Relaxed structures from a DFT study of a (110) superlattice of rutile TiO2 and ZrO2; 1 and 3 cation planes in turn, stress-free

They can include metastable forms, forms that only their symmetry keeps from distorting, and reference structures, such as a clean host or a free molecule. Many lattices were held, and may come from another functional. Learned potentials proposed many of the starting structures, and made any amorphous part.

A crystal, started in the rutile structure (TiZr3O8), loosely relaxed in PBEsol with the lattice free:
{"group": "Pmc2_1", "cell": {"a": 13.489, "b": 6.815, "c": 6.416}, "sites": [["O", "2a", 0, 0.3056, 0.2479], ["O", "2a", 0, 0.3056, 0.7577], ["O", "2b", 0.5, 0.2869, 0.785], ["O", "2b", 0.5, 0.3004, 0.2371], ["O", "4c", 0.0986, 0.0059, 0.5027], ["O", "4c", 0.1571, 0.4941, 0.503], ["O", "4c", 0.2535, 0.1948, 0.7602], ["O", "4c", 0.254, 0.1948, 0.246], ["O", "4c", 0.3578, 0.4912, 0.5032], ["O", "4c", 0.4078, 0.0133, 0.503], ["Ti", "2b", 0.5, 0.0154, 0.2948], ["Ti", "2b", 0.5, 0.4539, 0.9953], ["Zr", "2a", 0, 0, 0.7526], ["Zr", "2a", 0, 0.4945, 0.5028], ["Zr", "4c", 0.2532, 0.0085, 0.5035], ["Zr", "4c", 0.2574, 0.4998, 0.753]]}

A crystal, started in the rutile structure (TiZr3O8), loosely relaxed in PBEsol with the lattice free:
{"group": "Pmc2_1", "cell": {"a": 13.499, "b": 6.797, "c": 6.417}, "sites": [["O", "2a", 0, 0.1945, 0.7381], ["O", "2a", 0, 0.1945, 0.2384], ["O", "2b", 0.5, 0.2019, 0.234], ["O", "2b", 0.5, 0.2025, 0.733], ["O", "4c", 0.0987, 0.4999, 0.9867], ["O", "4c", 0.1568, 0.0001, 0.9898], ["O", "4c", 0.2536, 0.3053, 0.7365], ["O", "4c", 0.2536, 0.3053, 0.2367], ["O", "4c", 0.3575, 0.0001, 0.9903], ["O", "4c", 0.408, 0.4999, 0.9793], ["Ti", "2b", 0.5, 0.0007, 0.5474], ["Ti", "2b", 0.5, 0.4991, 0.2706], ["Zr", "2a", 0, 0.0002, 0.9884], ["Zr", "2a", 0, 0.5, 0.7367], ["Zr", "4c", 0.2531, 0.4999, 0.9871], ["Zr", "4c", 0.2571, 0, 0.7413]]}

A crystal, started in the rutile structure (TiZr3O8), relaxed in PBEsol with the lattice free:
{"group": "Pm", "cell": {"a": 3.198, "b": 13.502, "c": 6.836, "beta": 90.49}, "sites": [["O", "1a", 0.4821, 0, 0.8094], ["O", "1a", 0.4868, 0, 0.1987], ["O", "1b", 0.4725, 0.5, 0.1885], ["O", "1b", 0.5388, 0.5, 0.7999], ["O", "2c", 0.4837, 0.254, 0.3086], ["O", "2c", 0.4884, 0.2545, 0.6989], ["O", "2c", 0.9835, 0.1566, 0.0035], ["O", "2c", 0.9839, 0.357, 0.005], ["O", "2c", 0.9854, 0.0991, 0.5042], ["O", "2c", 0.9905, 0.4089, 0.5048], ["Ti", "1b", 0.5553, 0.5, 0.5323], ["Ti", "1b", 0.9027, 0.5, 0.0249], ["Zr", "1a", 0.4853, 0, 0.5041], ["Zr", "1a", 0.9844, 0, 0.004], ["Zr", "2c", 0.4826, 0.2565, 0.0038], ["Zr", "2c", 0.9864, 0.2542, 0.5035]]}

A crystal, started in the rutile structure (TiZr3O8), relaxed in r2SCAN+rVV10 with the lattice free:
{"group": "Pm", "cell": {"a": 3.21, "b": 13.505, "c": 6.834, "beta": 90.43}, "sites": [["O", "1a", 0.4825, 0, 0.8093], ["O", "1a", 0.4866, 0, 0.1986], ["O", "1b", 0.4758, 0.5, 0.1898], ["O", "1b", 0.5335, 0.5, 0.8009], ["O", "2c", 0.4842, 0.2542, 0.3082], ["O", "2c", 0.4883, 0.2545, 0.6986], ["O", "2c", 0.9837, 0.1567, 0.0033], ["O", "2c", 0.9841, 0.3573, 0.0047], ["O", "2c", 0.9855, 0.0991, 0.5041], ["O", "2c", 0.9903, 0.4091, 0.5057], ["Ti", "1b", 0.5531, 0.5, 0.5329], ["Ti", "1b", 0.9048, 0.5, 0.0252], ["Zr", "1a", 0.4854, 0, 0.5041], ["Zr", "1a", 0.9845, 0, 0.0039], ["Zr", "2c", 0.4826, 0.2566, 0.0032], ["Zr", "2c", 0.9867, 0.2544, 0.503]]}

A crystal, started in the rutile structure (TiZr3O8), relaxed in LDA with the lattice free:
{"group": "Pm", "cell": {"a": 3.177, "b": 13.389, "c": 6.781, "beta": 90.49}, "sites": [["O", "1a", 0.483, 0, 0.8088], ["O", "1a", 0.488, 0, 0.1983], ["O", "1b", 0.4707, 0.5, 0.191], ["O", "1b", 0.533, 0.5, 0.8014], ["O", "2c", 0.4848, 0.2546, 0.3078], ["O", "2c", 0.4897, 0.2548, 0.6986], ["O", "2c", 0.9845, 0.1567, 0.0031], ["O", "2c", 0.9848, 0.3576, 0.0046], ["O", "2c", 0.9865, 0.0994, 0.5038], ["O", "2c", 0.9912, 0.4095, 0.506], ["Ti", "1b", 0.5408, 0.5, 0.5329], ["Ti", "1b", 0.9047, 0.5, 0.0266], ["Zr", "1a", 0.4864, 0, 0.5036], ["Zr", "1a", 0.9855, 0, 0.0035], ["Zr", "2c", 0.4836, 0.2567, 0.0031], ["Zr", "2c", 0.9875, 0.2548, 0.5029]]}
